Relaxed point defects in K4P2O7 (C2/c)

Each is one defect in a periodic cell, named by the atoms that it adds and removes. Nearby atoms may have rearranged, and its site needn't be the most stable one. Unless it was free, the lattice is the bulk crystal's, which may come from another functional.

One interstitial O atom (K8O15P4), relaxed in r2SCAN with the lattice free:
27
Lattice="2.8939 -5.0846 0.0116 -11.6818 10.1071 -0.0698 -11.524 10.0775 -15.2113" pbc="T T T"
K -20.191 15.224 -15.149
O -20.604 17.509 -13.895
K -14.511 11.943 -13.683
O -13.18 9.195 -13.358
P -17.423 13.658 -13.036
O -18.555 14.663 -13.017
O -17.278 13.019 -11.524
K -8.832 5.31 -11.422
P -5.85 3.426 -9.911
O -7.254 3.987 -9.819
O -13.554 9.473 -9.668
K -14.624 11.925 -9.329
O -8.571 7.218 -9.133
K -11.69 10.006 -7.82
O -11.359 7.559 -6.764
K -5.758 3.068 -6.435
O -7.076 5.768 -6.011
P -14.526 11.468 -5.853
O -13.376 10.493 -5.724
O -2.971 2.243 -4.366
K -11.509 9.978 -3.891
O -3.447 1.367 -3.268
O -9.956 6.304 -2.099
P -2.603 1.723 -1.867
O 0.139 -1.872 -1.611
K -5.582 3.339 -1.248
O -3.424 0.856 -0.93
